Relaxed structures: Tl2SnF2Cl4

In Tl2SnF2Cl4, one Tl atom in 8 was replaced by In or Hg. All runs used one cell of 36 atoms, in which the atoms and the lattice relaxed.

Tl2SnF2Cl4 (C2/m), relaxed in r2SCAN+rVV10:
{"group": "C2/m", "cell": {"a": 8.996, "b": 9.866, "c": 6.656, "beta": 132.37}, "sites": [["Cl", "4h", 0, 0.2525, 0.5], ["Cl", "4i", 0.1959, 0.5, 0.9873], ["F", "4i", 0.2412, 0, 0.412], ["Sn", "2d", 0, 0.5, 0.5], ["Tl", "4g", 0, 0.2125, 0]]}

Tl2SnF2Cl4 (C2/m), relaxed in rVV10:
{"group": "C2/m", "cell": {"a": 9.145, "b": 9.99, "c": 6.685, "beta": 132.59}, "sites": [["Cl", "4h", 0, 0.2513, 0.5], ["Cl", "4i", 0.1963, 0.5, 0.9938], ["F", "4i", 0.2384, 0, 0.408], ["Sn", "2d", 0, 0.5, 0.5], ["Tl", "4g", 0, 0.213, 0]]}

In substituting for Tl in Tl2SnF2Cl4 (C2/m), 1 in 8, relaxed in r2SCAN+rVV10:
36
Lattice="0.0073 0 9.8258 0 -9.875 0 9.0014 -4.9375 4.886" pbc="T T T"
Cl 2.26 -7.375 2.447
Sn 2.249 -4.933 2.447
Cl 2.242 -2.493 2.448
F 4.818 -9.871 2.878
F 0.317 -4.941 2.888
Cl 7.181 -9.872 4.83
Cl 2.688 -4.935 4.839
Tl 4.503 -11.967 4.899
Tl 4.503 -7.781 4.899
Tl 0.004 -7.032 4.916
Tl 0.003 -2.838 4.916
Cl 1.824 -9.872 4.968
Cl 6.317 -4.935 4.96
F 4.187 -9.871 6.921
F 8.688 -4.941 6.911
Cl 6.763 -12.368 7.35
Sn 2.256 -9.875 7.364
Cl 2.257 -7.43 7.363
Cl 6.745 -7.375 7.352
Sn 6.756 -4.933 7.352
Cl 2.253 -2.442 7.36
F 0.322 -9.873 7.798
F 4.824 -4.919 7.806
Cl 7.191 -4.936 9.747
Cl 2.683 -9.874 9.757
Tl 0.008 -7.776 9.823
Tl 4.506 -7.063 9.812
In 4.506 -2.91 9.812
Tl 0.007 -2.094 9.823
Cl 6.329 -9.874 9.868
Cl 1.822 -4.936 9.878
F 8.69 -9.873 11.826
F 4.188 -4.919 11.818
Cl 6.759 -12.317 12.265
Sn 6.757 -9.875 12.261
Cl 6.755 -7.43 12.261

In substituting for Tl in Tl2SnF2Cl4 (C2/m), 1 in 8, relaxed in rVV10:
36
Lattice="-0.0315 0 9.8274 0 -9.9987 0 9.1397 -4.9993 4.8511" pbc="T T T"
Cl 2.289 -7.479 2.436
Sn 2.276 -4.995 2.436
Cl 2.269 -2.513 2.439
F 4.883 -9.996 2.879
F 0.305 -5.003 2.912
Cl 7.313 -9.996 4.834
Tl 4.562 -12.124 4.882
Cl 1.811 -9.996 4.931
Tl 4.562 -7.872 4.882
Tl -0.014 -7.125 4.918
Cl 2.747 -4.998 4.858
Cl 6.377 -4.998 4.907
Tl -0.015 -2.868 4.917
F 4.241 -9.996 6.886
F 8.819 -5.003 6.853
Cl 6.855 -12.511 7.326
Cl 6.835 -7.479 7.329
Sn 6.848 -4.995 7.329
Sn 2.269 -10 7.357
Cl 2.27 -7.513 7.358
Cl 2.266 -2.485 7.353
F 0.294 -9.998 7.82
F 4.876 -4.978 7.817
Cl 2.724 -10.003 9.78
Cl 6.369 -10.003 9.812
Tl -0.032 -7.867 9.824
Tl 4.546 -7.15 9.796
Cl 1.777 -4.999 9.839
Cl 7.315 -4.999 9.753
In 4.546 -2.927 9.796
F 8.798 -9.998 11.772
F 4.217 -4.978 11.776
Cl 6.826 -12.484 12.24
Sn 6.823 -10 12.235
Cl 6.822 -7.513 12.234
Tl 9.106 -7.125 14.674

Hg substituting for Tl in Tl2SnF2Cl4 (C2/m), 1 in 8, spin-polarized, relaxed in r2SCAN+rVV10:
36
Lattice="-0.0035 0 9.7931 0 -9.8783 0 8.9059 -4.9392 4.8628" pbc="T T T"
Tl 0.028 -2.124 0.026
Sn 2.265 -4.941 2.422
Cl 2.363 -2.495 2.379
Cl 2.177 -7.386 2.451
F 0.328 -4.867 2.836
F 4.733 -9.836 2.859
Cl 7.112 -9.921 4.798
Cl 2.637 -4.928 4.83
Tl 8.89 -12.731 4.87
Tl 4.452 -11.984 4.88
Tl 4.452 -7.757 4.88
Cl 6.267 -4.928 4.929
Tl 0.014 -2.852 4.889
Cl 1.792 -9.921 4.962
F 4.171 -9.836 6.9
F 8.576 -4.867 6.924
Cl 2.178 -7.453 7.334
Cl 6.728 -7.386 7.309
Sn 6.639 -4.941 7.337
Cl 6.542 -12.373 7.381
Sn 2.246 -9.89 7.351
Cl 2.332 -2.456 7.395
F 4.707 -5.03 7.714
F 0.318 -9.937 7.802
Tl 8.876 -12.002 9.733
Cl 2.68 -9.877 9.75
Cl 7.05 -4.946 9.73
Cl 6.22 -9.877 9.803
Tl 4.45 -6.971 9.776
Cl 1.85 -4.946 9.823
Hg 4.45 -2.609 9.776
F 8.583 -9.937 11.751
F 4.194 -5.03 11.838
Cl 6.569 -12.334 12.157
Sn 6.655 -9.89 12.201
Cl 6.723 -7.453 12.219

Hg substituting for Tl in Tl2SnF2Cl4 (C2/m), 1 in 8, spin-polarized, relaxed in rVV10:
36
Lattice="-0.0471 0 9.7962 0 -10.0115 0 9.0399 -5.0057 4.8247" pbc="T T T"
Tl 0.026 -2.156 0.024
Sn 2.283 -5.012 2.416
Cl 2.378 -2.523 2.362
Cl 2.197 -7.498 2.454
F 4.791 -9.961 2.852
F 0.305 -4.938 2.863
Tl 9.01 -12.905 4.819
Cl 7.225 -10.067 4.802
Tl 4.508 -12.143 4.861
Cl 1.791 -10.067 4.921
Tl 4.508 -7.851 4.861
Cl 2.684 -4.984 4.857
Cl 6.332 -4.984 4.866
Tl 0.006 -2.894 4.903
F 4.225 -9.961 6.871
F 8.711 -4.938 6.86
Sn 2.259 -10.017 7.346
Cl 2.184 -7.539 7.317
Cl 6.819 -7.498 7.268
Sn 6.733 -5.012 7.307
Cl 6.638 -12.535 7.361
Cl 2.357 -2.496 7.406
F 4.759 -5.099 7.709
F 0.284 -10.073 7.806
Tl 8.99 -12.167 9.699
Cl 6.271 -9.984 9.74
Cl 7.179 -5.031 9.728
Cl 2.698 -9.984 9.779
Tl 4.485 -7.065 9.759
Cl 1.79 -5.031 9.791
Hg 4.485 -2.663 9.759
F 8.686 -10.073 11.713
F 4.21 -5.099 11.81
Cl 6.612 -12.508 12.113
Sn 6.711 -10.017 12.173
Cl 6.785 -7.539 12.202
